Relaxed structures from a DFT study of S on As's site at the intrinsic stacking fault on (111) in InAs (F-43m)

They can include metastable forms, forms that only their symmetry keeps from distorting, and reference structures, such as a clean host or a free molecule. Many lattices were held, and may come from another functional. Learned potentials proposed many of the starting structures, and made any amorphous part.

A periodic cell with the fault and a point defect at one site (95 As, 96 In and 1 S atoms, charge +1), relaxed in r2SCAN:
192
Lattice="13.0058 -7.5089 0 0 15.0178 0 0 0 28.3332" pbc="T T T"
As 6.509 -3.757 2.648
As 10.839 -3.754 2.647
As 0 0.001 2.647
As 4.335 0 2.647
As 8.67 0.001 2.64
As 2.167 3.755 2.647
As 6.497 3.752 2.648
As 10.838 3.756 2.647
As 0 7.516 2.649
As 4.335 7.51 2.64
As 8.671 7.509 2.647
As 2.168 11.265 2.647
In 8.676 -5.008 3.533
In 2.167 -1.25 3.527
In 6.505 -1.252 3.521
In 10.838 -1.249 3.521
In 0 2.503 3.527
In 4.33 2.501 3.533
In 8.669 2.503 3.521
In 2.168 6.26 3.521
In 6.501 6.257 3.521
In 10.839 6.259 3.527
In 0 10.019 3.533
In 4.338 10.012 3.521
As 8.681 -5.011 6.196
As 2.171 -1.252 6.189
As 6.509 -1.253 6.179
As 10.84 -1.248 6.179
As 0.003 2.504 6.189
As 4.33 2.498 6.196
As 8.67 2.501 6.179
As 2.171 6.261 6.179
As 6.502 6.256 6.179
As 10.84 6.257 6.19
As 0.003 10.021 6.196
As 4.341 10.009 6.179
In 10.85 -6.263 7.075
In 4.344 -2.506 7.053
In 8.677 -2.502 7.06
In 2.161 1.246 7.075
In 6.505 1.248 7.06
In 10.838 1.254 7.06
In 0.003 5.012 7.053
In 4.335 5.007 7.06
In 8.668 5.003 7.053
In 2.173 8.763 7.06
In 6.507 8.757 7.06
In 0.003 12.526 7.075
As 4.349 -2.51 9.711
As 8.674 -2.501 9.719
As 6.509 1.25 9.719
As 10.839 1.249 9.719
As 0.003 5.016 9.711
As 4.339 5.008 9.719
As 8.665 5 9.711
As 2.174 8.757 9.719
As 6.504 8.758 9.719
As 10.837 -6.255 9.753
As 2.177 1.254 9.753
As 0.004 12.507 9.753
In 6.514 -3.759 10.606
In 10.846 -3.737 10.598
In 0.004 -0.001 10.576
In 4.353 -0.014 10.599
In 8.674 0 10.613
In 6.5 3.75 10.607
In 10.824 3.749 10.599
In 2.167 3.772 10.599
In 0.003 7.516 10.607
In 4.339 7.508 10.613
In 8.661 7.495 10.599
In 2.19 11.256 10.599
As 6.515 -3.762 13.269
As 10.867 -3.76 13.262
S 0.003 -0.001 13.277
As 4.321 -0.023 13.262
As 8.673 -0.001 13.276
As 2.144 3.748 13.262
As 6.496 3.748 13.269
As 10.832 3.779 13.262
As 0.002 7.518 13.269
As 4.338 7.507 13.276
As 8.691 7.487 13.262
As 2.18 11.287 13.262
In 10.811 -6.242 14.172
In 4.355 -2.516 14.183
In 8.681 -2.513 14.167
In 6.493 1.247 14.168
In 2.199 1.266 14.171
In 10.843 1.261 14.167
In 0.002 5.025 14.183
In 4.329 4.996 14.168
In 8.655 4.994 14.183
In 2.166 8.77 14.167
In 6.517 8.755 14.167
In 0.003 12.483 14.171
As 10.855 -6.268 16.817
As 4.343 -2.508 16.833
As 8.674 -2.506 16.824
As 2.153 1.241 16.818
As 6.501 1.249 16.824
As 10.839 1.253 16.824
As 0.001 5.013 16.833
As 4.334 5.003 16.824
As 8.665 5.001 16.833
As 2.168 8.762 16.824
As 6.507 8.758 16.823
As 0.001 12.532 16.817
In 6.512 -3.76 17.719
In 10.841 -3.752 17.708
In 0.001 -0.001 17.74
In 4.338 -0.005 17.708
In 8.672 -0.001 17.711
In 6.496 3.749 17.719
In 2.166 3.757 17.708
In 10.835 3.754 17.707
In 0.001 7.517 17.719
In 4.336 7.508 17.711
In 8.67 7.504 17.708
In 2.173 11.262 17.708
As 10.836 -3.76 20.358
As 4.33 0.002 20.358
As 8.669 -0.001 20.361
As 13.004 -0.001 20.367
As 2.166 3.749 20.358
As 6.501 3.754 20.367
As 10.841 3.755 20.357
As 4.333 7.508 20.361
As 8.672 7.511 20.358
As 13.004 7.508 20.38
As 2.161 11.264 20.358
As 6.501 11.263 20.367
In 10.835 -1.255 21.246
In 6.5 -1.25 21.246
In 8.672 2.503 21.246
In 2.167 6.254 21.246
In 6.503 6.259 21.246
In 4.331 10.012 21.246
In 8.669 -5.006 21.251
In 13.004 -5.001 21.253
In 4.334 2.503 21.251
In 13.004 2.502 21.252
In 10.831 6.254 21.253
In 2.171 13.763 21.253
As 13.003 -5.005 23.904
As 6.499 -1.251 23.899
As 10.835 -1.252 23.899
As 4.332 2.503 23.902
As 8.668 2.504 23.899
As 13.003 2.504 23.902
As 2.164 6.257 23.899
As 6.501 6.258 23.899
As 10.834 6.257 23.904
As 4.331 10.013 23.899
As 8.668 10.012 23.902
As 2.166 13.766 23.904
In 10.835 -6.257 24.787
In 4.334 -2.503 24.788
In 8.668 -2.502 24.783
In 13.003 -2.501 24.788
In 2.165 1.252 24.787
In 6.501 1.252 24.783
In 10.835 1.252 24.784
In 4.332 5.007 24.784
In 8.666 5.006 24.788
In 13.003 5.006 24.787
In 2.165 8.76 24.784
In 6.499 8.76 24.784
As 10.836 -6.257 27.441
As 4.335 -2.504 27.443
As 8.669 -2.503 27.438
As 13.004 -2.5 27.443
As 2.165 1.252 27.441
As 6.5 1.252 27.438
As 10.836 1.253 27.438
As 4.332 5.006 27.438
As 8.666 5.005 27.443
As 13.004 5.007 27.441
As 2.165 8.762 27.438
As 6.502 8.761 27.438
In 13.004 -7.508 28.322
In 6.504 -3.755 28.323
In 10.837 -3.754 28.322
In 4.333 0.001 28.322
In 8.669 0.001 28.317
In 13.004 0.004 28.324
In 2.166 3.755 28.322
In 6.498 3.754 28.324
In 10.837 3.756 28.323
In 4.333 7.51 28.317
In 8.669 7.509 28.322
In 2.166 11.264 28.323

A periodic cell with the fault and a point defect at one site (95 As, 96 In and 1 S atoms, charge +1), relaxed in r2SCAN:
192
Lattice="13.0058 -7.5089 0 0 15.0178 0 0 0 28.3332" pbc="T T T"
As 10.834 -3.756 2.642
As 4.332 -0.002 2.645
As 8.668 -0.003 2.648
As 13.003 -0.001 2.648
As 2.164 3.753 2.645
As 6.5 3.753 2.643
As 10.833 3.752 2.648
As 4.331 7.508 2.648
As 8.666 7.506 2.648
As 13.002 7.507 2.646
As 2.164 11.261 2.642
As 6.5 11.261 2.648
In 13.002 -5.007 3.526
In 6.499 -1.253 3.527
In 10.836 -1.254 3.529
In 4.332 2.502 3.526
In 8.666 2.5 3.529
In 13.003 2.504 3.529
In 2.165 6.255 3.528
In 6.498 6.255 3.529
In 10.835 6.256 3.527
In 4.332 10.012 3.529
In 8.669 10.009 3.529
In 2.165 13.764 3.526
As 13.002 -5.007 6.184
As 6.5 -1.253 6.184
As 10.839 -1.255 6.186
As 4.333 2.502 6.185
As 8.664 2.5 6.186
As 13.003 2.506 6.186
As 2.164 6.257 6.184
As 6.496 6.254 6.186
As 10.835 6.256 6.184
As 4.332 10.015 6.186
As 8.671 10.009 6.186
As 2.165 13.764 6.184
In 4.333 -2.5 7.069
In 8.669 -2.504 7.061
In 6.497 1.247 7.068
In 2.165 1.251 7.059
In 10.835 1.25 7.061
In 0.001 5.004 7.069
In 4.328 5.004 7.068
In 8.667 5.005 7.061
In 13.002 5.009 7.069
In 2.165 8.76 7.061
In 6.5 8.759 7.061
In 10.839 8.757 7.069
As 10.843 -6.26 9.729
As 4.335 -2.497 9.729
As 8.668 -2.502 9.718
As 6.497 1.248 9.729
As 2.167 1.252 9.723
As 10.837 1.251 9.718
As 0.005 5.004 9.729
As 4.329 5.003 9.729
As 8.672 5.007 9.718
As 2.167 8.759 9.718
As 6.502 8.761 9.718
As -0.001 12.521 9.729
In 6.503 -3.755 10.603
In 10.836 -3.752 10.597
In 0.008 0.005 10.62
In 4.327 0.006 10.619
In 8.671 0 10.602
In 2.168 3.745 10.619
In 6.505 3.756 10.596
In 10.838 3.754 10.602
In -0.001 7.51 10.603
In 4.335 7.51 10.602
In 8.669 7.51 10.602
In 2.168 11.261 10.597
As 6.506 -3.755 13.27
As 10.831 -3.748 13.263
As 4.344 -0.003 13.305
As 8.675 0.001 13.269
As 2.169 3.763 13.305
As 6.515 3.761 13.263
As 10.839 3.754 13.269
As 0.001 7.512 13.27
As 4.339 7.512 13.269
As 8.671 7.51 13.268
As 13.002 7.507 13.306
As 2.169 11.254 13.263
In 10.825 -6.243 14.15
In 12.988 -2.496 14.15
In 2.171 1.253 14.124
In 6.519 1.266 14.149
In 4.356 5.013 14.149
In 0.006 12.497 14.15
In 4.332 12.497 14.15
In 8.666 -2.498 14.159
In 10.84 1.253 14.159
In 8.679 5.011 14.158
In 2.17 8.754 14.159
In 6.505 8.761 14.159
As 10.859 -6.235 16.813
As 8.666 -2.496 16.822
As 13 -2.525 16.813
S 2.173 1.254 16.822
As 6.491 1.275 16.813
As 10.841 1.254 16.823
As 4.349 4.983 16.812
As 8.683 5.013 16.821
As 2.171 8.752 16.822
As 6.506 8.761 16.823
As 0.03 12.521 16.813
As 4.313 12.52 16.813
In 6.499 -3.747 17.712
In 10.825 -3.743 17.729
In 4.37 -0.017 17.716
In 8.665 0.006 17.712
In 2.171 3.791 17.716
In 6.524 3.766 17.729
In 10.85 3.763 17.712
In 0.004 7.501 17.712
In 4.337 7.5 17.712
In 8.684 7.515 17.712
In 12.983 7.495 17.714
In 2.171 11.246 17.729
As 6.499 -3.753 20.361
As 10.833 -3.748 20.373
As 0.026 0.015 20.352
As 4.315 0.015 20.353
As 8.67 0.007 20.361
As 2.171 3.728 20.353
As 6.516 3.761 20.373
As 10.848 3.756 20.361
As 0 7.504 20.361
As 4.341 7.504 20.361
As 8.678 7.516 20.361
As 2.171 11.254 20.373
In 6.5 -1.247 21.235
In 2.171 6.251 21.235
In 10.847 6.262 21.235
In 8.667 -5.002 21.256
In 12.996 -4.997 21.258
In 10.835 -1.245 21.256
In 4.353 2.512 21.258
In 8.682 2.506 21.257
In 6.512 6.265 21.257
In 0.001 10.006 21.256
In 4.34 10.005 21.256
In 2.171 13.752 21.259
As 8.668 -5.005 23.905
As 2.168 -1.253 23.905
As 6.496 -1.247 23.888
As 10.836 -1.249 23.905
As 0 2.503 23.905
As 4.336 2.503 23.904
As 8.674 2.504 23.905
As 2.168 6.248 23.888
As 6.507 6.259 23.905
As 10.847 6.262 23.888
As 0.001 10.008 23.905
As 4.337 10.008 23.905
In 10.836 -6.257 24.788
In 8.665 -2.499 24.783
In 2.169 1.251 24.789
In 6.506 1.251 24.788
In 10.839 1.251 24.795
In -0.001 5.008 24.788
In 4.337 5.008 24.788
In 8.679 5.01 24.783
In 2.169 8.752 24.783
In 6.504 8.76 24.795
In 0 12.512 24.788
In 4.337 12.512 24.788
As 8.665 -2.502 27.436
As 13.004 -2.503 27.439
As 2.166 1.25 27.44
As 6.502 1.25 27.44
As 10.836 1.25 27.446
As 4.333 5.005 27.44
As 8.671 5.006 27.437
As 13.003 5.004 27.44
As 2.166 8.755 27.436
As 6.501 8.759 27.446
As 10.836 8.758 27.44
As 4.334 12.513 27.44
In 10.834 -3.755 28.32
In 4.334 -0.001 28.324
In 8.668 -0.002 28.327
In 2.166 3.753 28.324
In 6.503 3.754 28.321
In 10.836 3.754 28.327
In -0.001 7.508 28.327
In 4.333 7.507 28.327
In 8.669 7.507 28.327
In 13.004 7.508 28.324
In 2.166 11.259 28.32
In 6.501 11.263 28.327

A periodic cell with the fault and a point defect at one site (95 As, 96 In and 1 S atoms, charge +1), relaxed in r2SCAN:
192
Lattice="13.0058 -7.5089 0 0 15.0178 0 0 0 28.3332" pbc="T T T"
As 13.004 -7.508 2.648
As 6.505 -3.756 2.641
As 4.336 0 2.647
As 8.673 0 2.641
As 2.167 3.757 2.647
As 10.835 3.754 2.641
As -0.001 7.514 2.642
As 4.335 7.513 2.641
As 8.667 7.509 2.641
As 10.846 -3.758 2.657
As 6.495 3.751 2.657
As 2.167 11.274 2.657
In 8.672 -5.008 3.522
In 6.506 -1.253 3.516
In 2.168 -1.238 3.534
In 10.841 -1.249 3.521
In 0.01 2.499 3.534
In 4.324 2.498 3.532
In 8.67 2.501 3.521
In 13.003 2.507 3.522
In 2.167 6.263 3.516
In 6.5 6.26 3.521
In 10.834 6.257 3.516
In 4.337 10.015 3.521
As 8.671 -5.005 6.181
As 13.004 -5.001 6.211
As 2.171 -1.254 6.211
As 6.514 -1.255 6.175
As 10.84 -1.246 6.181
As 4.343 2.508 6.209
As 8.676 2.504 6.181
As 2.169 6.27 6.175
As 6.505 6.262 6.181
As 10.832 6.255 6.175
As 0 10.013 6.182
As 4.34 10.012 6.181
In 2.172 1.255 7.031
In 4.353 -2.506 7.055
In 8.68 -2.504 7.063
In 6.518 1.242 7.055
In 10.841 1.254 7.07
In 0.006 5.024 7.055
In 4.334 5.025 7.055
In 8.667 5.005 7.064
In 12.993 5.004 7.056
In 2.171 8.77 7.063
In 6.506 8.763 7.07
In 10.829 8.752 7.056
As 10.86 -6.239 9.711
As 8.667 -2.497 9.718
As 13.004 -2.523 9.711
S 2.173 1.254 9.725
As 6.49 1.27 9.71
As 10.841 1.254 9.726
As 4.345 4.985 9.71
As 8.682 5.012 9.718
As 2.171 8.754 9.718
As 6.507 8.761 9.726
As 0.027 12.524 9.711
As 4.317 12.522 9.711
In 6.501 -3.745 10.619
In 10.828 -3.744 10.627
In 4.369 -0.015 10.625
In 8.664 0.003 10.618
In 2.172 3.79 10.626
In 6.521 3.765 10.628
In 10.849 3.765 10.619
In 0.007 7.502 10.619
In 4.335 7.501 10.618
In 8.686 7.513 10.619
In 12.984 7.496 10.626
In 2.172 11.248 10.627
As 6.504 -3.753 13.275
As 10.836 -3.751 13.279
As 0.02 0.011 13.27
As 4.322 0.01 13.27
As 8.672 0.001 13.274
As 2.171 3.737 13.27
As 6.511 3.758 13.28
As 10.843 3.757 13.275
As 0.003 7.508 13.275
As 4.338 7.507 13.274
As 8.676 7.51 13.274
As 2.171 11.258 13.279
In 10.839 -6.253 14.163
In 8.667 -2.499 14.173
In 13.004 -2.503 14.163
In 2.171 1.252 14.197
In 6.508 1.255 14.163
In 10.84 1.252 14.168
In 4.342 5.007 14.163
In 8.679 5.01 14.173
In 2.17 8.753 14.173
In 6.506 8.76 14.168
In 0.005 12.512 14.163
In 4.336 12.511 14.163
As 10.842 -6.26 16.82
As 4.336 -2.5 16.82
As 8.672 -2.504 16.828
As 6.501 1.248 16.82
As 2.169 1.251 16.844
As 10.839 1.251 16.825
As 0.004 5.004 16.821
As 4.333 5.004 16.82
As 8.671 5.005 16.828
As 2.169 8.76 16.828
As 6.504 8.759 16.825
As 0 12.517 16.82
In 6.503 -3.755 17.71
In 10.842 -3.757 17.707
In 4.341 -0.003 17.719
In 8.671 0 17.71
In 2.169 3.759 17.719
In 6.501 3.752 17.707
In 10.84 3.754 17.71
In 0.001 7.507 17.71
In 4.337 7.507 17.71
In 8.672 7.509 17.71
In 13.003 7.506 17.717
In 2.169 11.265 17.707
As 10.836 -3.757 20.359
As 4.334 -0.003 20.368
As 8.667 -0.002 20.362
As 13.003 -0.003 20.362
As 2.165 3.754 20.368
As 6.5 3.752 20.359
As 10.836 3.753 20.362
As 4.333 7.506 20.362
As 8.669 7.507 20.362
As 13.002 7.506 20.367
As 2.165 11.261 20.359
As 6.5 11.261 20.362
In 13.002 -5.007 21.247
In 6.503 -1.255 21.25
In 10.835 -1.254 21.244
In 4.334 2.502 21.247
In 8.668 2.501 21.244
In 13.004 2.501 21.244
In 2.166 6.257 21.25
In 6.501 6.255 21.244
In 10.834 6.254 21.249
In 4.332 10.01 21.244
In 8.669 10.01 21.244
In 2.165 13.763 21.247
As 13.001 -5.008 23.902
As 6.501 -1.255 23.905
As 10.835 -1.254 23.899
As 4.332 2.501 23.901
As 8.666 2.501 23.899
As 13.002 2.502 23.9
As 2.164 6.258 23.905
As 6.498 6.255 23.899
As 10.833 6.254 23.904
As 4.331 10.011 23.899
As 8.667 10.01 23.899
As 2.164 13.764 23.901
In 8.67 -2.506 24.785
In 13.002 -2.505 24.784
In 2.164 1.25 24.781
In 6.499 1.249 24.783
In 10.834 1.25 24.779
In 4.331 5.004 24.783
In 8.665 5.003 24.784
In 13.002 5.004 24.784
In 2.164 8.762 24.785
In 6.499 8.758 24.779
In 10.835 8.759 24.784
In 4.331 12.513 24.783
As 4.333 -2.503 27.441
As 8.673 -2.507 27.443
As 13.004 -2.503 27.441
As 2.164 1.251 27.438
As 6.5 1.251 27.441
As 10.835 1.251 27.436
As 4.332 5.006 27.441
As 8.662 5.002 27.442
As 13.002 5.006 27.441
As 2.164 8.767 27.443
As 6.5 8.76 27.436
As 10.835 8.759 27.441
In 13.004 -7.509 28.32
In 6.502 -3.755 28.316
In 10.841 -3.758 28.327
In 4.331 0.001 28.318
In 8.669 -0.002 28.315
In 13.004 0.002 28.316
In 2.165 3.753 28.318
In 6.495 3.751 28.327
In 10.834 3.753 28.315
In 4.332 7.51 28.315
In 8.666 7.508 28.315
In 2.165 11.27 28.327

A periodic cell with the fault and a point defect at one site (95 As, 96 In and 1 S atoms, charge +1), relaxed in r2SCAN:
192
Lattice="13.0058 -7.5089 0 0 15.0178 0 0 0 28.3332" pbc="T T T"
As 6.496 -3.752 2.644
As 10.832 -3.778 2.634
As 4.32 0.015 2.634
As 8.67 -0.001 2.647
As 2.173 3.731 2.634
As 6.509 3.757 2.643
As 10.86 3.759 2.634
As 0 7.499 2.643
As 4.335 7.507 2.647
As 8.686 7.523 2.634
As 2.146 11.266 2.633
S 0.001 15.014 2.645
In 8.657 -4.999 3.547
In 10.84 -1.262 3.537
In 6.494 -1.25 3.537
In 0 2.532 3.542
In 4.349 2.51 3.547
In 8.677 2.509 3.537
In 2.165 6.247 3.537
In 10.81 6.239 3.543
In 6.512 6.259 3.537
In 0 9.995 3.546
In 4.329 10.017 3.537
In 2.199 13.746 3.543
As 8.663 -5.003 6.193
As 10.836 -1.259 6.186
As 6.499 -1.248 6.186
As 0 2.474 6.18
As 4.343 2.506 6.193
As 8.677 2.502 6.186
As 2.17 6.25 6.186
As 6.507 6.261 6.186
As 10.862 6.269 6.181
As 0 10.001 6.192
As 4.329 10.011 6.186
As 2.145 13.778 6.181
In 10.824 -6.251 7.084
In 4.331 -2.502 7.061
In 8.666 -2.5 7.079
In 10.838 1.243 7.079
In 2.182 1.258 7.083
In 6.51 1.253 7.079
In 0 4.998 7.06
In 4.341 5.009 7.079
In 8.676 5.008 7.061
In 2.169 8.752 7.079
In 6.497 8.762 7.079
In 0 12.496 7.084
As 10.838 -6.258 9.728
As 4.328 -2.499 9.713
As 8.669 -2.502 9.727
As 10.839 1.248 9.727
As 2.169 1.251 9.728
As 6.506 1.253 9.727
As 0 4.996 9.713
As 4.338 5.007 9.727
As 8.679 5.01 9.713
As 2.168 8.757 9.727
As 6.501 8.761 9.727
As 0.001 12.514 9.728
In 6.497 -3.751 10.611
In 10.837 -3.753 10.616
In 0.001 -0.001 10.617
In 4.339 0 10.616
In 8.672 0 10.62
In 2.17 3.756 10.616
In 6.51 3.758 10.611
In 10.838 3.752 10.616
In 0.001 7.501 10.611
In 4.336 7.509 10.62
In 8.669 7.509 10.616
In 2.169 11.26 10.616
As 6.501 -3.752 13.271
As 10.839 -3.753 13.274
As 0 0.001 13.275
As 4.336 0 13.274
As 8.671 0.001 13.277
As 2.167 3.756 13.274
As 6.505 3.757 13.271
As 10.838 3.756 13.274
As 0 7.507 13.271
As 4.336 7.51 13.277
As 8.671 7.509 13.275
As 2.169 11.264 13.274
In 10.837 -6.256 14.162
In 4.335 -2.502 14.166
In 8.669 -2.503 14.161
In 2.168 1.253 14.162
In 6.502 1.254 14.161
In 10.839 1.252 14.161
In 0 5.007 14.166
In 4.336 5.006 14.161
In 8.67 5.007 14.166
In 2.166 8.761 14.161
In 6.503 8.763 14.161
In 0 12.515 14.162
As 10.838 -6.254 16.824
As 4.337 -2.501 16.828
As 8.671 -2.501 16.823
As 2.168 1.254 16.823
As 6.502 1.255 16.823
As 10.839 1.255 16.823
As 0 5.01 16.827
As 4.335 5.008 16.823
As 8.67 5.008 16.828
As 2.167 8.764 16.823
As 6.504 8.764 16.823
As 0 12.518 16.823
In 6.506 -3.753 17.707
In 10.839 -3.752 17.706
In 0.001 0.003 17.704
In 4.336 0.004 17.705
In 8.671 0.003 17.7
In 2.168 3.757 17.705
In 6.501 3.756 17.707
In 10.839 3.758 17.706
In 0.001 7.515 17.707
In 4.336 7.512 17.7
In 8.672 7.512 17.706
In 2.168 11.267 17.705
As 6.507 -3.753 20.365
As 10.838 -3.751 20.362
As 0 0.003 20.361
As 4.335 0.003 20.362
As 8.67 0.004 20.356
As 2.166 3.758 20.362
As 6.498 3.756 20.364
As 10.837 3.758 20.362
As -0.001 7.518 20.364
As 4.335 7.512 20.356
As 8.67 7.512 20.363
As 2.168 11.267 20.362
In 8.675 -5.005 21.248
In 2.167 -1.247 21.24
In 6.504 -1.248 21.237
In 10.838 -1.246 21.237
In 0 2.506 21.241
In 4.33 2.504 21.247
In 8.669 2.506 21.237
In 2.168 6.263 21.237
In 6.501 6.261 21.237
In 10.839 6.261 21.241
In 0 10.021 21.247
In 4.336 10.014 21.237
As 8.677 -5.008 23.911
As 2.168 -1.25 23.902
As 6.505 -1.25 23.896
As 10.837 -1.246 23.896
As -0.001 2.507 23.903
As 4.327 2.501 23.91
As 8.667 2.504 23.896
As 2.167 6.263 23.896
As 6.499 6.259 23.896
As 10.836 6.259 23.903
As -0.001 10.023 23.91
As 4.337 10.013 23.896
In 10.848 -6.261 24.788
In 4.339 -2.503 24.771
In 8.673 -2.5 24.777
In 2.157 1.248 24.787
In 6.502 1.252 24.776
In 10.836 1.256 24.776
In -0.001 5.013 24.772
In 4.332 5.009 24.776
In 8.666 5.006 24.772
In 2.169 8.765 24.776
In 6.503 8.761 24.777
In 0 12.529 24.787
As 4.343 -2.507 27.431
As 8.669 -2.5 27.436
As 6.505 1.252 27.436
As 10.836 1.25 27.436
As -0.001 5.015 27.431
As 4.336 5.009 27.436
As 8.662 5.002 27.431
As 2.169 8.758 27.436
As 6.5 8.761 27.436
As 10.834 -6.255 27.464
As 2.171 1.254 27.463
As 0 12.51 27.463
In 6.509 -3.757 28.321
In 10.841 -3.739 28.311
In 0 0 28.287
In 4.347 -0.01 28.31
In 8.671 0.001 28.323
In 10.823 3.75 28.31
In 2.165 3.77 28.31
In 6.497 3.752 28.321
In 0 7.516 28.321
In 4.335 7.51 28.324
In 8.659 7.499 28.311
In 2.182 11.258 28.31

A periodic cell with the fault and a point defect at one site (95 As, 96 In and 1 S atoms, charge +1), relaxed in r2SCAN:
192
Lattice="13.0058 -7.5089 0 0 15.0178 0 0 0 28.3332" pbc="T T T"
In 6.497 -3.748 -0.001
In 10.825 -3.745 0.007
In 4.365 -0.017 0.005
In 8.661 0.003 -0.003
In 2.168 3.787 0.003
In 6.517 3.764 0.008
In 10.845 3.762 -0.003
In 0.002 7.501 -0.002
In 8.68 7.513 -0.002
In 12.979 7.493 0.003
In 2.168 11.248 0.006
As 0.024 0.013 2.641
As 4.312 0.013 2.642
As 8.667 0.005 2.646
As 13.003 -0.006 2.647
As 2.168 3.727 2.641
As 10.845 3.755 2.646
As 4.338 7.503 2.646
As 8.675 7.514 2.647
As 6.497 11.264 2.648
As 10.83 -3.75 2.653
As 6.511 3.759 2.653
As 2.168 11.254 2.653
In 8.665 -5.004 3.541
In 12.992 -4.997 3.545
In 6.499 -1.248 3.522
In 10.833 -1.247 3.541
In 4.35 2.511 3.546
In 8.678 2.506 3.54
In 2.169 6.252 3.521
In 6.509 6.262 3.54
In 10.844 6.26 3.521
In 0 10.005 3.541
In 4.336 10.005 3.541
In 2.169 13.749 3.545
As 8.669 -5.005 6.19
As 2.169 -1.253 6.191
As 10.836 -1.251 6.19
As 6.496 -1.247 6.175
As 0.001 2.502 6.191
As 4.337 2.503 6.191
As 8.675 2.504 6.189
As 2.169 6.247 6.174
As 6.507 6.258 6.189
As 10.848 6.262 6.174
As 0.002 10.008 6.189
As 4.337 10.008 6.19
In 10.837 -6.257 7.073
In 8.665 -2.499 7.068
In 2.169 1.251 7.075
In 6.507 1.252 7.073
In 10.839 1.251 7.078
In -0.001 5.007 7.073
In 4.339 5.008 7.073
In 8.68 5.01 7.068
In 2.169 8.752 7.068
In 6.505 8.759 7.078
In 0.001 12.511 7.073
In 4.337 12.512 7.073
As 10.84 -6.258 9.724
As 4.337 -2.504 9.723
As 8.669 -2.502 9.72
As 2.169 1.251 9.725
As 6.505 1.251 9.724
As 10.84 1.251 9.728
As 0.002 5.005 9.723
As 4.337 5.006 9.724
As 8.676 5.007 9.72
As 2.169 8.756 9.72
As 6.505 8.76 9.728
As 0.001 12.514 9.724
In 6.505 -3.754 10.615
In 10.838 -3.754 10.609
In 0.002 -0.001 10.614
In 4.337 0 10.613
In 8.672 -0.001 10.614
In 2.17 3.754 10.613
In 6.507 3.755 10.609
In 10.84 3.755 10.614
In 0.002 7.508 10.615
In 4.337 7.508 10.614
In 8.673 7.508 10.614
In 2.17 11.26 10.609
As 6.504 -3.753 13.276
As 10.838 -3.754 13.271
As 0.001 0 13.275
As 4.336 0 13.274
As 8.67 -0.001 13.275
As 2.168 3.754 13.274
As 6.504 3.755 13.271
As 10.839 3.756 13.276
As 0.002 7.508 13.276
As 4.335 7.508 13.275
As 8.672 7.508 13.275
As 2.168 11.263 13.271
In 10.839 -6.256 14.16
In 4.334 -2.503 14.16
In 8.673 -2.504 14.162
In 2.168 1.251 14.159
In 6.502 1.252 14.159
In 10.838 1.251 14.157
In -0.001 5.004 14.16
In 4.336 5.004 14.159
In 8.67 5.005 14.162
In 2.168 8.762 14.162
In 6.503 8.76 14.157
In 0.002 12.514 14.16
As 10.839 -6.256 16.825
As 4.335 -2.502 16.824
As 8.675 -2.505 16.827
As 2.167 1.252 16.823
As 6.502 1.252 16.824
As 10.838 1.253 16.82
As 0 5.007 16.824
As 4.334 5.006 16.824
As 8.666 5.005 16.827
As 2.167 8.766 16.826
As 6.503 8.761 16.82
As 0 12.516 16.825
In 6.504 -3.754 17.699
In 10.843 -3.756 17.71
In 0.001 0.002 17.702
In 4.334 0.002 17.701
In 8.671 0.001 17.699
In 2.168 3.755 17.701
In 6.498 3.753 17.709
In 10.837 3.755 17.699
In 0 7.511 17.699
In 4.335 7.511 17.698
In 8.67 7.51 17.699
In 2.168 11.27 17.71
As 13.003 -7.508 20.363
As 6.503 -3.755 20.357
As 10.844 -3.757 20.372
As 4.335 0 20.362
As 8.671 0.001 20.356
As 13.004 0.004 20.357
As 2.166 3.757 20.362
As 6.494 3.751 20.371
As 10.835 3.754 20.357
As 4.334 7.512 20.356
As 8.666 7.51 20.357
As 2.166 11.273 20.371
In 8.67 -5.007 21.237
In 6.506 -1.252 21.232
In 2.167 -1.239 21.247
In 10.839 -1.249 21.237
In 0.009 2.499 21.248
In 4.323 2.498 21.247
In 8.669 2.502 21.236
In 13.003 2.506 21.237
In 2.166 6.264 21.232
In 6.499 6.26 21.236
In 10.832 6.256 21.232
In 4.336 10.014 21.236
As 8.667 -5.005 23.897
As 13.001 -5.002 23.925
As 6.509 -1.255 23.892
As 10.836 -1.247 23.897
As 4.339 2.507 23.923
As 8.672 2.504 23.896
As 13.003 2.502 23.896
As 2.166 6.268 23.892
As 6.502 6.261 23.896
As 10.829 6.255 23.892
As 4.336 10.011 23.896
As 2.166 13.763 23.924
In 2.168 1.253 24.747
In 4.349 -2.507 24.771
In 8.675 -2.504 24.782
In 6.514 1.243 24.771
In 10.837 1.253 24.784
In 0.001 5.023 24.771
In 4.331 5.023 24.771
In 8.664 5.004 24.781
In 12.99 5.002 24.771
In 2.167 8.768 24.781
In 6.502 8.762 24.784
In 10.825 8.752 24.771
As 10.855 -6.241 27.428
As 8.663 -2.498 27.438
As 13 -2.524 27.428
S 2.17 1.251 27.437
As 6.487 1.269 27.427
As 10.838 1.253 27.441
As 4.341 4.984 27.428
As 8.677 5.011 27.437
As 2.167 8.753 27.437
As 6.503 8.761 27.441
As 0.022 12.521 27.428
As 4.314 12.52 27.427
In 4.332 7.5 28.33
